Relaxed surfaces of Pd5Se4 (P21/c)

Miller indices refer to the conventional cell with roughly a = 6.7 Å, b = 4.7 Å, c = 11.2 Å, beta = 101.8°. A slab's termination, or an adsorbate's site, needn't be the most stable one. Unless it was free, the lattice is the bulk crystal's, which may come from another functional.

A (010) slab (20 Pd and 16 Se atoms), relaxed in RPBE with the first 22 atoms held:
36
Lattice="6.8022 0 0 -2.4451 11.0959 0 0 0 27.3603" pbc="T T F"
Pd 3.348 5.517 10.947
Pd -0.123 7.52 10.903
Pd 1.1 1.972 11.734
Pd 2.126 11.065 11.69
Se -1.535 9.6 11.864
Se 1.911 7.133 12.288
Pd -1.223 5.548 12.499
Se 2.447 3.963 12.711
Se 5.892 1.495 13.135
Pd 2.231 0.031 13.309
Pd 3.257 9.124 13.265
Pd 4.48 3.576 14.096
Pd 1.009 5.579 14.051
Se 4.67 7.043 14.225
Se 1.224 9.511 14.649
Pd 0 0 14.861
Se 3.133 1.585 15.073
Se -0.313 4.053 15.497
Pd -0.123 7.52 15.626
Pd 3.348 5.517 15.671
Pd 2.126 11.065 16.413
Pd 1.1 1.972 16.458
Se -1.345 9.37 8.126
Se 2.389 9.389 8.721
Pd 4.277 7.663 9.448
Se 5.537 5.563 9.824
Pd 0.303 10.149 9.789
Pd 4.202 10.578 9.896
Se 3.129 1.45 10.357
Se 1.906 6.998 17.003
Se 6.759 0.015 17.536
Pd 5.424 5.03 17.464
Pd 1.526 4.601 17.571
Pd 5.5 2.115 17.912
Se 3.612 3.842 18.639
Se -0.123 3.822 19.234

A (010) slab (20 Pd and 16 Se atoms), relaxed in RPBE with the first 18 atoms held:
36
Lattice="6.8022 0 0 -2.4451 11.0959 0 0 0 27.3603" pbc="T T F"
Se -1.345 9.37 6.876
Se 2.389 9.389 7.471
Pd 4.277 7.663 8.198
Pd 0.303 10.149 8.539
Se 5.537 5.563 8.574
Pd 4.202 10.578 8.646
Se 3.129 1.45 9.107
Pd 3.348 5.517 9.697
Pd -0.123 7.52 9.653
Pd 2.126 11.065 10.44
Pd 1.1 1.972 10.484
Se -1.535 9.6 10.614
Se 1.911 7.133 11.038
Pd -1.223 5.548 11.249
Se 2.447 3.963 11.461
Se 5.892 1.495 11.885
Pd 3.257 9.124 12.015
Pd 2.231 0.031 12.059
Pd 1.089 5.55 12.728
Pd 4.443 3.581 12.891
Se 4.971 7.073 13.087
Se 1.129 9.437 13.439
Pd 6.713 0.059 13.641
Se 2.965 1.615 13.934
Se -0.146 3.982 14.12
Pd 3.427 5.757 14.381
Pd 0.172 7.308 14.549
Pd 1.955 11.079 15.091
Pd 0.933 2.013 15.269
Pd 5.466 5.001 16.02
Se 2.165 7.072 15.977
Pd 1.594 4.687 16.192
Se 4.133 11.094 16.297
Pd 5.315 2.118 16.617
Se 3.652 3.975 17.36
Se -0.083 3.774 17.783

A (010) slab with C added as an adsorbate (1 C, 20 Pd and 16 Se atoms), relaxed in RPBE with the first 18 atoms held:
37
Lattice="6.8022 0 0 -2.4451 11.0959 0 0 0 27.3603" pbc="T T F"
Se -1.345 9.37 6.876
Se 2.389 9.389 7.471
Pd 4.277 7.663 8.198
Pd 0.303 10.149 8.539
Se 5.537 5.563 8.574
Pd 4.202 10.578 8.646
Se 3.129 1.45 9.107
Pd 3.348 5.517 9.697
Pd -0.123 7.52 9.653
Pd 2.126 11.065 10.44
Pd 1.1 1.972 10.484
Se -1.535 9.6 10.614
Se 1.911 7.133 11.038
Pd -1.223 5.548 11.249
Se 2.447 3.963 11.461
Se 5.892 1.495 11.885
Pd 3.257 9.124 12.015
Pd 2.231 0.031 12.059
Pd 1.026 5.473 12.79
Pd 4.488 3.572 13.004
Se 4.672 6.889 13.117
Se 1.365 9.886 13.537
Pd -2.353 11.002 13.581
Se 0.004 3.53 14.116
Pd -0.453 8.385 14.455
Pd 3.115 5.668 14.602
Se 3.24 2.013 14.872
C -1.691 9.81 14.942
Pd -0.952 5.637 14.996
Pd 4.856 0.235 15.31
Se 1.167 6.834 15.63
Pd 0.702 1.6 15.74
Pd 1.36 4.415 16.268
Pd 4.976 2.843 16.417
Se 4.421 10.33 16.564
Se 3.754 4.892 16.907
Se 0.171 2.916 17.836

A (010) slab with O added as an adsorbate (1 O, 20 Pd and 16 Se atoms), relaxed in RPBE with the first 18 atoms held:
37
Lattice="6.8022 0 0 -2.4451 11.0959 0 0 0 27.3603" pbc="T T F"
Se -1.345 9.37 6.876
Se 2.389 9.389 7.471
Pd 4.277 7.663 8.198
Pd 0.303 10.149 8.539
Se 5.537 5.563 8.574
Pd 4.202 10.578 8.646
Se 3.129 1.45 9.107
Pd 3.348 5.517 9.697
Pd -0.123 7.52 9.653
Pd 2.126 11.065 10.44
Pd 1.1 1.972 10.484
Se -1.535 9.6 10.614
Se 1.911 7.133 11.038
Pd -1.223 5.548 11.249
Se 2.447 3.963 11.461
Se 5.892 1.495 11.885
Pd 3.257 9.124 12.015
Pd 2.231 0.031 12.059
Pd 1.075 5.591 12.749
Pd 4.358 3.688 12.983
Se 4.888 7.089 13.04
Se 1.17 9.566 13.445
Pd 6.794 0.012 13.533
Se -0.262 4.102 14.155
Pd 3.341 5.86 14.402
Pd 0.056 7.428 14.498
Se 2.794 2.069 14.689
Pd 4.494 0.294 14.938
O -1.823 9.88 15.131
Pd 0.294 2.005 15.486
Se 2.028 7.229 15.928
Pd 5.391 5.222 16.04
Pd 1.408 4.911 16.26
Se 4.057 10.858 16.285
Pd 4.456 2.636 16.422
Se 3.483 4.662 17.545
Se -0.285 3.502 17.587

A (010) slab with O added as an adsorbate (1 O, 20 Pd and 16 Se atoms), relaxed in RPBE with the first 18 atoms held:
37
Lattice="6.8022 0 0 -2.4451 11.0959 0 0 0 27.3603" pbc="T T F"
Se -1.345 9.37 6.876
Se 2.389 9.389 7.471
Pd 4.277 7.663 8.198
Pd 0.303 10.149 8.539
Se 5.537 5.563 8.574
Pd 4.202 10.578 8.646
Se 3.129 1.45 9.107
Pd 3.348 5.517 9.697
Pd -0.123 7.52 9.653
Pd 2.126 11.065 10.44
Pd 1.1 1.972 10.484
Se -1.535 9.6 10.614
Se 1.911 7.133 11.038
Pd -1.223 5.548 11.249
Se 2.447 3.963 11.461
Se 5.892 1.495 11.885
Pd 3.257 9.124 12.015
Pd 2.231 0.031 12.059
Pd 1.059 5.543 12.729
Pd 4.428 3.604 12.918
Se 0.966 9.186 13.096
Se 4.975 6.978 13.15
Pd -0.043 0.295 13.818
Se 2.892 1.589 13.902
Se -0.136 3.911 14.096
Pd 3.326 5.77 14.398
Pd 0.196 7.291 14.601
O 3.863 0.671 15.095
Pd 2.267 9.743 15.079
Pd 1.252 2.247 15.722
Se 2.315 7.4 15.941
Pd 5.181 4.622 15.963
Pd 1.246 5.002 16.028
Se 4.268 10.905 16.24
Pd 5.131 1.797 16.394
Se 3.184 3.539 17.008
Se -0.182 3.288 17.543

A (010) slab with O added as an adsorbate (1 O, 20 Pd and 16 Se atoms), relaxed in RPBE with the first 18 atoms held:
37
Lattice="6.8022 0 0 -2.4451 11.0959 0 0 0 27.3603" pbc="T T F"
Se -1.345 9.37 6.876
Se 2.389 9.389 7.471
Pd 4.277 7.663 8.198
Pd 0.303 10.149 8.539
Se 5.537 5.563 8.574
Pd 4.202 10.578 8.646
Se 3.129 1.45 9.107
Pd 3.348 5.517 9.697
Pd -0.123 7.52 9.653
Pd 2.126 11.065 10.44
Pd 1.1 1.972 10.484
Se -1.535 9.6 10.614
Se 1.911 7.133 11.038
Pd -1.223 5.548 11.249
Se 2.447 3.963 11.461
Se 5.892 1.495 11.885
Pd 3.257 9.124 12.015
Pd 2.231 0.031 12.059
Pd 1.042 5.503 12.786
Pd 4.409 3.656 12.923
Se 5.23 6.814 13.338
Se 1.155 9.486 13.277
Pd 4.266 11.076 13.603
Se 3.363 1.544 13.948
Se -0.151 3.73 14.217
Pd 3.401 5.803 14.577
Pd 0.505 7.521 14.595
Pd 1.274 1.763 15.179
Pd 2.66 9.32 15.198
Pd 5.408 1.081 15.836
Pd 4.678 3.756 15.883
Pd 1.067 5.118 15.885
Se -2.046 10.482 15.947
Se 2.313 7.187 16.353
Se 2.405 3.29 16.808
Se 5.192 2.371 17.881
O -0.21 2.981 18.562

A (010) slab (20 Pd and 16 Se atoms), relaxed in RPBE with the first 18 atoms held:
36
Lattice="6.8022 0 0 -2.4451 11.0959 0 0 0 27.3603" pbc="T T F"
Se -1.345 9.37 6.876
Se 2.389 9.389 7.471
Pd 4.277 7.663 8.198
Pd 0.303 10.149 8.539
Se 5.537 5.563 8.574
Pd 4.202 10.578 8.646
Se 3.129 1.45 9.107
Pd 3.348 5.517 9.697
Pd -0.123 7.52 9.653
Pd 2.126 11.065 10.44
Pd 1.1 1.972 10.484
Se -1.535 9.6 10.614
Se 1.911 7.133 11.038
Pd -1.223 5.548 11.249
Se 2.447 3.963 11.461
Se 5.892 1.495 11.885
Pd 3.257 9.124 12.015
Pd 2.231 0.031 12.059
Pd 1.088 5.58 12.74
Pd 4.386 3.699 12.962
Se 4.847 7.053 13.079
Se 1.023 9.345 13.28
Pd 6.717 0.093 13.662
Se -0.216 4.058 14.1
Pd 3.337 5.799 14.467
Pd 0.04 7.308 14.538
Se 2.913 2.187 14.593
Pd 4.07 0.098 14.674
Pd 0.597 2.069 15.551
Se 2.003 7.129 16.009
Pd 5.393 4.984 16.056
Se 6.044 0.025 16.157
Pd 1.426 4.778 16.277
Pd 4.672 2.194 16.406
Se 3.516 4.247 17.481
Se -0.222 3.421 17.647

A (010) slab with C added as an adsorbate (1 C, 20 Pd and 16 Se atoms), relaxed in RPBE with the first 18 atoms held:
37
Lattice="6.8022 0 0 -2.4451 11.0959 0 0 0 27.3603" pbc="T T F"
Se -1.345 9.37 6.876
Se 2.389 9.389 7.471
Pd 4.277 7.663 8.198
Pd 0.303 10.149 8.539
Se 5.537 5.563 8.574
Pd 4.202 10.578 8.646
Se 3.129 1.45 9.107
Pd 3.348 5.517 9.697
Pd -0.123 7.52 9.653
Pd 2.126 11.065 10.44
Pd 1.1 1.972 10.484
Se -1.535 9.6 10.614
Se 1.911 7.133 11.038
Pd -1.223 5.548 11.249
Se 2.447 3.963 11.461
Se 5.892 1.495 11.885
Pd 3.257 9.124 12.015
Pd 2.231 0.031 12.059
Pd 1.088 5.576 12.743
Pd 4.406 3.695 12.947
Se 4.826 7.035 13.086
Se 1.005 9.32 13.291
Pd 6.734 0.082 13.714
Se -0.241 4.095 14.145
Se 2.892 2.262 14.504
Pd 3.325 5.761 14.476
Pd 0.021 7.284 14.547
Pd 4.053 0.149 14.634
C 5.812 0.655 15.516
Pd 0.599 2.099 15.547
Se 2.015 7.132 15.996
Pd 5.371 5.033 16.103
Se -2.144 10.601 16.224
Pd 4.687 2.254 16.289
Pd 1.408 4.808 16.381
Se 3.52 4.25 17.531
Se -0.265 3.468 17.701

A (010) slab with C added as an adsorbate (1 C, 20 Pd and 16 Se atoms), relaxed in RPBE with the first 18 atoms held:
37
Lattice="6.8022 0 0 -2.4451 11.0959 0 0 0 27.3603" pbc="T T F"
Se -1.345 9.37 6.876
Se 2.389 9.389 7.471
Pd 4.277 7.663 8.198
Pd 0.303 10.149 8.539
Se 5.537 5.563 8.574
Pd 4.202 10.578 8.646
Se 3.129 1.45 9.107
Pd 3.348 5.517 9.697
Pd -0.123 7.52 9.653
Pd 2.126 11.065 10.44
Pd 1.1 1.972 10.484
Se -1.535 9.6 10.614
Se 1.911 7.133 11.038
Pd -1.223 5.548 11.249
Se 2.447 3.963 11.461
Se 5.892 1.495 11.885
Pd 3.257 9.124 12.015
Pd 2.231 0.031 12.059
Pd 1.065 5.57 12.76
Pd 4.448 3.737 13.013
Se 4.711 7.01 13.063
Se 1.061 9.45 13.324
Pd 6.776 0.042 13.59
Se -0.086 3.983 14.238
Pd -0.075 7.372 14.418
Pd 3.221 5.776 14.512
Pd 4.243 0.13 14.772
Se 3.279 2.371 14.885
Pd 0.944 1.908 15.454
Pd 5.526 5.291 15.947
Se 1.76 7.039 16
Se 3.915 10.866 16.056
Pd 5.177 1.999 16.516
Pd 1.437 4.651 16.544
C 5.112 3.855 17.343
Se 3.729 5.003 17.898
Se -0.079 3.217 18.149

A (010) slab (20 Pd and 16 Se atoms), relaxed in RPBE with the first 18 atoms held:
36
Lattice="6.8022 0 0 -2.4451 11.0959 0 0 0 27.3603" pbc="T T F"
Se -1.345 9.37 6.876
Se 2.389 9.389 7.471
Pd 4.277 7.663 8.198
Pd 0.303 10.149 8.539
Se 5.537 5.563 8.574
Pd 4.202 10.578 8.646
Se 3.129 1.45 9.107
Pd 3.348 5.517 9.697
Pd -0.123 7.52 9.653
Pd 2.126 11.065 10.44
Pd 1.1 1.972 10.484
Se -1.535 9.6 10.614
Se 1.911 7.133 11.038
Pd -1.223 5.548 11.249
Se 2.447 3.963 11.461
Se 5.892 1.495 11.885
Pd 3.257 9.124 12.015
Pd 2.231 0.031 12.059
Pd 1.074 5.574 12.746
Pd 4.373 3.65 12.979
Se 4.888 7.087 13.061
Se 1.113 9.506 13.428
Pd 6.765 0.046 13.599
Se -0.226 4.046 14.142
Pd 3.36 5.81 14.41
Pd 0.067 7.376 14.52
Se 2.894 2.001 14.739
Pd 4.428 0.113 14.965
Pd 0.458 1.994 15.544
Pd 5.419 5.129 16.04
Se 2.038 7.148 15.956
Se 4.193 10.742 16.026
Pd 1.447 4.803 16.228
Pd 4.612 2.46 16.439
Se 3.524 4.482 17.51
Se -0.225 3.484 17.622
